Relaxed crystal structures

Ge5Te6 (R-3m), relaxed in optB86b-vdW:
{"group": "R-3m", "cell": {"a": 4.092, "c": 62.021}, "sites": [["Ge", "3a", 0, 0, 0], ["Ge", "6c", 0, 0, 0.2746], ["Ge", "6c", 0, 0, 0.4523], ["Te", "6c", 0, 0, 0.0846], ["Te", "6c", 0, 0, 0.1901], ["Te", "6c", 0, 0, 0.3613]]}
